Relaxed surfaces of PdTiO4 (P2/c)

Miller indices refer to the conventional cell with roughly a = 4.5 Å, b = 5.5 Å, c = 5.0 Å, beta = 90.5°. A slab's termination, or an adsorbate's site, needn't be the most stable one. Unless it was free, the lattice is the bulk crystal's, which may come from another functional.

A (110) slab (24 O, 6 Pd and 6 Ti atoms), relaxed in r2SCAN:
36
Lattice="5.0626 0 0 -0.0213 7.1089 0 0 0 24.0769" pbc="T T F"
O 2.19 6.502 7.346
O 0.252 2.907 7.449
O 4.682 0.333 8.035
O 2.911 3.869 8.088
Pd 3.764 5.698 8.123
Ti 3.901 2.137 8.306
O 2.143 1.629 8.897
Ti 1.267 3.417 8.894
O 0.462 5.142 8.938
Pd 1.274 6.941 8.996
O 4.697 2.583 9.849
O 2.936 6.205 9.782
O 0.356 0.143 10.836
O 2.129 3.69 10.794
Pd 3.772 2.934 11.595
O 4.623 4.711 11.593
Ti 3.817 6.464 11.643
O 2.904 1.133 11.677
Ti 1.224 0.645 12.434
O 2.137 5.976 12.4
O 0.419 2.398 12.484
Pd 1.269 4.175 12.482
O 4.686 6.966 13.24
O 2.913 3.419 13.283
O 0.344 4.526 14.228
O 2.106 0.904 14.295
Pd 3.767 0.167 15.081
O 4.58 1.967 15.138
Ti 3.774 3.691 15.183
O 2.899 5.479 15.18
Ti 1.14 4.972 15.771
Pd 1.277 1.411 15.953
O 2.13 3.24 15.989
O 0.359 6.776 16.042
O 4.789 4.202 16.628
O 2.851 0.607 16.73

A (100) slab (24 O, 6 Pd and 6 Ti atoms), relaxed in r2SCAN with the first 16 atoms held:
36
Lattice="5.0626 0 0 0 5.5573 0 0 0 27.8489" pbc="T T F"
O 0.43 2.133 11.632
O 2.961 3.424 11.632
O 2.923 0.628 11.783
O 0.392 4.929 11.783
Ti 1.287 0.796 12.8
Ti 3.818 4.761 12.8
O 4.713 0.628 13.817
O 2.182 4.929 13.817
O 2.144 2.133 13.967
O 4.675 3.424 13.967
Pd 3.829 1.987 15.016
Pd 1.298 3.57 15.016
O 0.452 2.133 16.066
O 2.983 3.424 16.066
O 2.944 0.628 16.216
O 0.413 4.929 16.216
O 2.918 0.522 7.371
O 0.387 5.035 7.371
Ti 1.456 0.58 8.404
Ti 3.987 4.977 8.404
O 4.755 0.705 9.427
O 2.224 4.853 9.427
O 2.155 2.168 9.469
O 4.686 3.39 9.469
Pd 3.813 2.014 10.581
Pd 1.282 3.543 10.581
Ti 1.266 0.759 17.234
Ti 3.797 4.798 17.234
O 4.763 0.614 18.281
O 2.232 4.943 18.281
O 2.124 2.096 18.402
O 4.655 3.461 18.402
Pd 3.852 2.057 19.44
Pd 1.32 3.5 19.44
O 0.358 2.245 20.526
O 2.889 3.312 20.526

A (111) slab (32 O, 8 Pd and 8 Ti atoms), relaxed in r2SCAN:
48
Lattice="6.7132 0 0 2.9115 6.4854 0 0 0 25.7849" pbc="T T F"
O 2.948 5.85 7.381
O 6.974 5.551 7.789
O 4.948 3.761 7.914
Pd 5.389 0.373 8.291
O 2.018 3.338 8.336
Ti 6.672 3.864 8.373
O 6.831 1.798 8.488
Pd 3.47 4.695 8.842
Ti 1.909 1.573 9.035
O 3.841 1.45 9.241
O 4.746 6.084 9.457
O 8.817 5.785 9.817
O 6.667 4.132 10.259
O 4.035 3.84 10.62
O 1.925 2.019 10.807
Ti 3.93 2.008 11.073
Pd 5.313 5.232 11.172
O 5.79 1.665 11.307
O 3.875 0.06 11.584
Pd 7.198 3.011 11.8
Ti 8.636 6.233 11.786
O 3.859 6.21 12.139
O 8.549 4.346 12.309
O 5.886 4.121 12.74
O 3.739 2.364 13.045
O 1.076 2.139 13.476
O 5.765 0.275 13.646
Ti 0.989 0.252 13.999
Pd 2.427 3.474 13.985
O 5.75 6.425 14.201
O 3.835 4.82 14.478
Pd 4.312 1.253 14.613
Ti 5.694 4.477 14.712
O 7.699 4.466 14.978
O 5.59 2.645 15.165
O 2.958 2.353 15.526
O 0.808 0.7 15.968
O 4.879 0.402 16.328
O 5.784 5.036 16.544
Ti 7.715 4.912 16.75
Pd 6.154 1.791 16.943
O 2.793 4.687 17.297
Ti 2.952 2.622 17.412
O 7.607 3.147 17.448
Pd 4.236 6.112 17.494
O 4.676 2.724 17.871
O 2.651 0.934 17.996
O 6.676 0.635 18.404
